Relaxed crystal structures

SrNi2C2 (Cmmm), relaxed in r2SCAN:
{"group": "Cmmm", "cell": {"a": 4.407, "b": 6.479, "c": 5.254}, "sites": [["Sr", "2a", 0, 0, 0], ["Ni", "4j", 0, 0.3186, 0.5], ["C", "4h", 0.1536, 0, 0.5]]}

SrNi2C2 (Amm2), relaxed in r2SCAN:
{"group": "Amm2", "cell": {"a": 3.997, "b": 4.697, "c": 14.045}, "sites": [["C", "4e", 0.5, 0.1463, 0], ["Sr", "2a", 0, 0, 0.5977], ["Ni", "2b", 0.5, 0, 0.1368], ["C", "4e", 0.5, 0.3585, 0.2229], ["Sr", "2a", 0, 0, 0.3021], ["Ni", "2b", 0.5, 0, 0.8564], ["Ni", "2a", 0, 0, 0.9787], ["Ni", "2b", 0.5, 0, 0.4486]]}

SrNi2C2 (Pbam), relaxed in r2SCAN:
{"group": "Pbam", "cell": {"a": 7.682, "b": 9.582, "c": 4.22}, "sites": [["Sr", "4g", 0.7973, 0.6298, 0], ["Ni", "4h", 0.2924, 0.5972, 0.5], ["Ni", "4h", 0.0596, 0.7484, 0.5], ["C", "4h", 0.0533, 0.5544, 0.5], ["C", "4h", 0.9633, 0.064, 0.5]]}

SrNi2C2 (Cmmm), relaxed in r2SCAN:
{"group": "Cmmm", "cell": {"a": 4.54, "b": 8.593, "c": 4.005}, "sites": [["Sr", "2b", 0.5, 0, 0], ["Ni", "4f", 0.25, 0.25, 0.5], ["C", "4j", 0, 0.0762, 0.5]]}

BaNi2C2 (Cmmm), relaxed in r2SCAN:
{"group": "Cmmm", "cell": {"a": 4.609, "b": 8.568, "c": 4.333}, "sites": [["Ba", "2b", 0.5, 0, 0], ["Ni", "4f", 0.25, 0.25, 0.5], ["C", "4j", 0, 0.0764, 0.5]]}

SrNi2C2 (Pm), relaxed in r2SCAN:
{"group": "Pm", "cell": {"a": 3.859, "b": 3.974, "c": 69.525, "beta": 91.84}, "sites": [["Sr", "1a", 0.017, 0, 0.0325], ["Sr", "1a", 0.7645, 0, 0.0848], ["Sr", "1a", 0.5122, 0, 0.1375], ["Sr", "1a", 0.2578, 0, 0.1901], ["Sr", "1a", 1.0033, 0, 0.2428], ["Sr", "1a", 0.7486, 0, 0.2955], ["Sr", "1a", 0.4939, 0, 0.3482], ["Sr", "1a", 0.2391, 0, 0.4009], ["Sr", "1a", 0.9844, 0, 0.4536], ["Sr", "1a", 0.7296, 0, 0.5063], ["Sr", "1a", 0.4748, 0, 0.559], ["Sr", "1a", 0.2199, 0, 0.6116], ["Sr", "1a", 0.9651, 0, 0.6643], ["Sr", "1a", 0.7103, 0, 0.717], ["Sr", "1a", 0.4559, 0, 0.7697], ["Sr", "1a", 0.2171, 0, 0.8226], ["Ni", "1b", 0.8323, 0.5, -0.0004], ["Ni", "1b", 0.5441, 0.5, 0.0519], ["Ni", "1b", 0.2897, 0.5, 0.1048], ["Ni", "1b", 0.0352, 0.5, 0.1575], ["Ni", "1b", 0.7806, 0.5, 0.2102], ["Ni", "1b", 0.5259, 0.5, 0.2628], ["Ni", "1b", 0.2712, 0.5, 0.3155], ["Ni", "1b", 0.0165, 0.5, 0.3682], ["Ni", "1b", 0.7617, 0.5, 0.4209], ["Ni", "1b", 0.5069, 0.5, 0.4736], ["Ni", "1b", 0.2521, 0.5, 0.5263], ["Ni", "1b", 0.9973, 0.5, 0.579], ["Ni", "1b", 0.7425, 0.5, 0.6317], ["Ni", "1b", 0.4877, 0.5, 0.6844], ["Ni", "1b", 0.2329, 0.5, 0.7371], ["Ni", "1b", 0.9795, 0.5, 0.7897], ["Ni", "1b", 0.7279, 0.5, 0.8407], ["Ni", "1a", 0.826, 0, 0.8596], ["Ni", "1b", 0.2367, 0.5, 0.8597], ["Ni", "1b", 0.745, 0.5, 0.8786], ["Ni", "1a", 0.3402, 0, 0.8792], ["Ni", "1a", 0.851, 0, 0.8987], ["Ni", "1b", 0.2527, 0.5, 0.8987], ["Ni", "1b", 0.7659, 0.5, 0.9183], ["Ni", "1a", 0.3648, 0, 0.9185], ["Ni", "1a", 0.8756, 0, 0.9382], ["Ni", "1b", 0.2785, 0.5, 0.9383], ["Ni", "1b", 0.7916, 0.5, 0.958], ["Ni", "1a", 0.3797, 0, 0.958], ["Ni", "1a", 0.887, 0, 0.9773], ["Ni", "1b", 0.3092, 0.5, 0.978], ["Ni", "1a", 0.4034, 0, 0.9977], ["C", "1b", 0.3156, 0.5, 0.0073], ["C", "1b", 0.0499, 0.5, 0.0607], ["C", "1b", 0.7979, 0.5, 0.1133], ["C", "1b", 0.5437, 0.5, 0.166], ["C", "1b", 0.2892, 0.5, 0.2187], ["C", "1b", 0.0346, 0.5, 0.2714], ["C", "1b", 0.7799, 0.5, 0.324], ["C", "1b", 0.5252, 0.5, 0.3767], ["C", "1b", 0.2704, 0.5, 0.4294], ["C", "1b", 0.0157, 0.5, 0.4821], ["C", "1b", 0.7609, 0.5, 0.5348], ["C", "1b", 0.506, 0.5, 0.5875], ["C", "1b", 0.2512, 0.5, 0.6402], ["C", "1b", 0.9964, 0.5, 0.6929], ["C", "1b", 0.7416, 0.5, 0.7456], ["C", "1b", 0.4884, 0.5, 0.7979], ["C", "1b", 0.5255, 0.5, 0.0233], ["C", "1b", 0.2665, 0.5, 0.0759], ["C", "1b", 0.0131, 0.5, 0.1286], ["C", "1b", 0.7588, 0.5, 0.1812], ["C", "1b", 0.5043, 0.5, 0.2339], ["C", "1b", 0.2497, 0.5, 0.2866], ["C", "1b", 0.995, 0.5, 0.3393], ["C", "1b", 0.7403, 0.5, 0.392], ["C", "1b", 0.4855, 0.5, 0.4447], ["C", "1b", 0.2307, 0.5, 0.4974], ["C", "1b", 0.9759, 0.5, 0.5501], ["C", "1b", 0.7211, 0.5, 0.6028], ["C", "1b", 0.4663, 0.5, 0.6555], ["C", "1b", 0.2115, 0.5, 0.7082], ["C", "1b", 0.9569, 0.5, 0.7608], ["C", "1b", 0.7034, 0.5, 0.8133]]}

SrNi2C2 (Pm), relaxed in r2SCAN:
{"group": "Pm", "cell": {"a": 4.543, "b": 3.995, "c": 58.697, "beta": 89.67}, "sites": [["Sr", "1a", 0.5, 0, 0.0215], ["Sr", "1a", 0.0087, 0, 0.0726], ["Sr", "1a", 0.5063, 0, 0.1249], ["Sr", "1a", 0.0026, 0, 0.1772], ["Sr", "1a", 0.4987, 0, 0.2294], ["Sr", "1a", -0.0052, 0, 0.2817], ["Sr", "1a", 0.4909, 0, 0.3339], ["Sr", "1a", -0.013, 0, 0.3862], ["Sr", "1a", 0.4831, 0, 0.4385], ["Sr", "1a", -0.0209, 0, 0.4908], ["Sr", "1a", 0.4752, 0, 0.543], ["Sr", "1a", -0.0288, 0, 0.5953], ["Sr", "1a", 0.4673, 0, 0.6476], ["Sr", "1a", -0.0368, 0, 0.6998], ["Sr", "1a", 0.4582, 0, 0.752], ["Sr", "1a", -0.0607, 0, 0.8055], ["Ni", "1b", 0.0123, 0.5, 0.0325], ["Ni", "1b", 0.5095, 0.5, 0.0849], ["Ni", "1b", 0.0056, 0.5, 0.1372], ["Ni", "1b", 0.5017, 0.5, 0.1895], ["Ni", "1b", -0.0022, 0.5, 0.2418], ["Ni", "1b", 0.4939, 0.5, 0.294], ["Ni", "1b", -0.01, 0.5, 0.3463], ["Ni", "1b", 0.4861, 0.5, 0.3986], ["Ni", "1b", -0.0179, 0.5, 0.4509], ["Ni", "1b", 0.4782, 0.5, 0.5032], ["Ni", "1b", -0.0258, 0.5, 0.5555], ["Ni", "1b", 0.4703, 0.5, 0.6078], ["Ni", "1b", -0.0337, 0.5, 0.6601], ["Ni", "1b", 0.4624, 0.5, 0.7124], ["Ni", "1b", -0.0415, 0.5, 0.7648], ["Ni", "1b", 0.4563, 0.5, 0.8165], ["Ni", "1b", 0.0812, 0.5, 0.8444], ["Ni", "1b", 0.5749, 0.5, 0.8589], ["Ni", "1b", 0.0598, 0.5, 0.8838], ["Ni", "1b", 0.5667, 0.5, 0.9012], ["Ni", "1b", 0.0694, 0.5, 0.9244], ["Ni", "1b", 0.5616, 0.5, 0.9423], ["Ni", "1b", 0.0451, 0.5, 0.9649], ["Ni", "1b", 0.5332, 0.5, 0.9832], ["Ni", "1a", 0.3859, 0, 0.8411], ["Ni", "1a", 0.8801, 0, 0.8622], ["Ni", "1a", 0.3935, 0, 0.8811], ["Ni", "1a", 0.8818, 0, 0.9037], ["Ni", "1a", 0.3694, 0, 0.9218], ["Ni", "1a", 0.8775, 0, 0.9453], ["Ni", "1a", 0.389, 0, 0.9617], ["Ni", "1a", 0.9691, 0, 0.9895], ["C", "1b", 0.174, 0.5, -0.0001], ["C", "1b", 0.8716, 0.5, 0.0007], ["C", "1b", 0.3644, 0.5, 0.0531], ["C", "1b", 0.6569, 0.5, 0.0529], ["C", "1b", 0.154, 0.5, 0.1052], ["C", "1b", 0.8618, 0.5, 0.1052], ["C", "1b", 0.358, 0.5, 0.1575], ["C", "1b", 0.6501, 0.5, 0.1575], ["C", "1b", 0.1462, 0.5, 0.2098], ["C", "1b", 0.8542, 0.5, 0.2098], ["C", "1b", 0.3503, 0.5, 0.2621], ["C", "1b", 0.6423, 0.5, 0.2621], ["C", "1b", 0.1384, 0.5, 0.3144], ["C", "1b", 0.8464, 0.5, 0.3144], ["C", "1b", 0.3425, 0.5, 0.3667], ["C", "1b", 0.6345, 0.5, 0.3667], ["C", "1b", 0.1305, 0.5, 0.4189], ["C", "1b", 0.8386, 0.5, 0.4189], ["C", "1b", 0.3347, 0.5, 0.4712], ["C", "1b", 0.6266, 0.5, 0.4712], ["C", "1b", 0.1226, 0.5, 0.5235], ["C", "1b", 0.8307, 0.5, 0.5235], ["C", "1b", 0.3268, 0.5, 0.5758], ["C", "1b", 0.6187, 0.5, 0.5758], ["C", "1b", 0.1147, 0.5, 0.6281], ["C", "1b", 0.8228, 0.5, 0.6281], ["C", "1b", 0.3189, 0.5, 0.6803], ["C", "1b", 0.6107, 0.5, 0.6803], ["C", "1b", 0.1066, 0.5, 0.7326], ["C", "1b", 0.8153, 0.5, 0.7326], ["C", "1b", 0.3121, 0.5, 0.7841], ["C", "1b", 0.6016, 0.5, 0.784]]}

SrNi2C2 (Pm), relaxed in r2SCAN:
{"group": "Pm", "cell": {"a": 4.876, "b": 4.241, "c": 3.853, "beta": 78.2}, "sites": [["Sr", "1a", 0.251, 0, 0.597], ["Ni", "1b", 0.8104, 0.5, 0.4946], ["Ni", "1b", 0.5004, 0.5, 0.051], ["C", "1b", 0.8881, 0.5, 0.9718], ["C", "1b", 0.1281, 0.5, 0.0884]]}

SrNi2C2 (I4/mmm), relaxed in r2SCAN:
{"group": "I4/mmm", "cell": {"a": 3.453, "c": 10.709}, "sites": [["Sr", "2a", 0, 0, 0], ["Ni", "4d", 0, 0.5, 0.25], ["C", "4e", 0, 0, 0.3356]]}

SrNi2C2 (P4/mbm), relaxed in r2SCAN:
{"group": "P4/mbm", "cell": {"a": 8.646, "c": 4.295}, "sites": [["Sr", "4g", 0.6547, 0.1547, 0], ["Ni", "8j", 0.3169, 0.6016, 0.5], ["C", "2b", 0, 0, 0.5], ["C", "2c", 0, 0.5, 0.5], ["C", "4h", 0.1076, 0.6076, 0.5]]}

SrNi2C2 (Pbam), relaxed in r2SCAN:
{"group": "Pbam", "cell": {"a": 4.971, "b": 7.02, "c": 4.391}, "sites": [["Sr", "2c", 0, 0.5, 0], ["Ni", "4h", 0.1894, 0.2266, 0.5], ["C", "4h", 0.8889, 0.0563, 0.5]]}

SrNi2C2 (C2), relaxed in r2SCAN:
{"group": "C2", "cell": {"a": 15.195, "b": 5.616, "c": 10.95, "beta": 114.44}, "sites": [["Sr", "2a", 0, 0, 0], ["Sr", "2b", 0, 0.438, 0.5], ["Sr", "4c", 0.2127, 0.7176, 0.8552], ["Sr", "4c", 0.238, 0.7637, 0.376], ["Ni", "4c", 0.0098, 0.7495, 0.262], ["Ni", "4c", 0.0697, 0.52, 0.9549], ["Ni", "4c", 0.0727, 0.1675, 0.3191], ["Ni", "4c", 0.0852, 0.9117, 0.5277], ["Ni", "4c", 0.0971, 0.2056, 0.7759], ["Ni", "4c", 0.1023, 0.4548, 0.1799], ["C", "4c", 0.0058, 0.4275, 0.7808], ["C", "4c", 0.0211, 0.9785, 0.6429], ["C", "4c", 0.1811, 0.6359, 0.096], ["C", "4c", 0.1981, 0.2563, 0.3345], ["C", "4c", 0.2081, 0.7733, 0.6051], ["C", "4c", 0.2301, 0.2083, 0.8561]]}
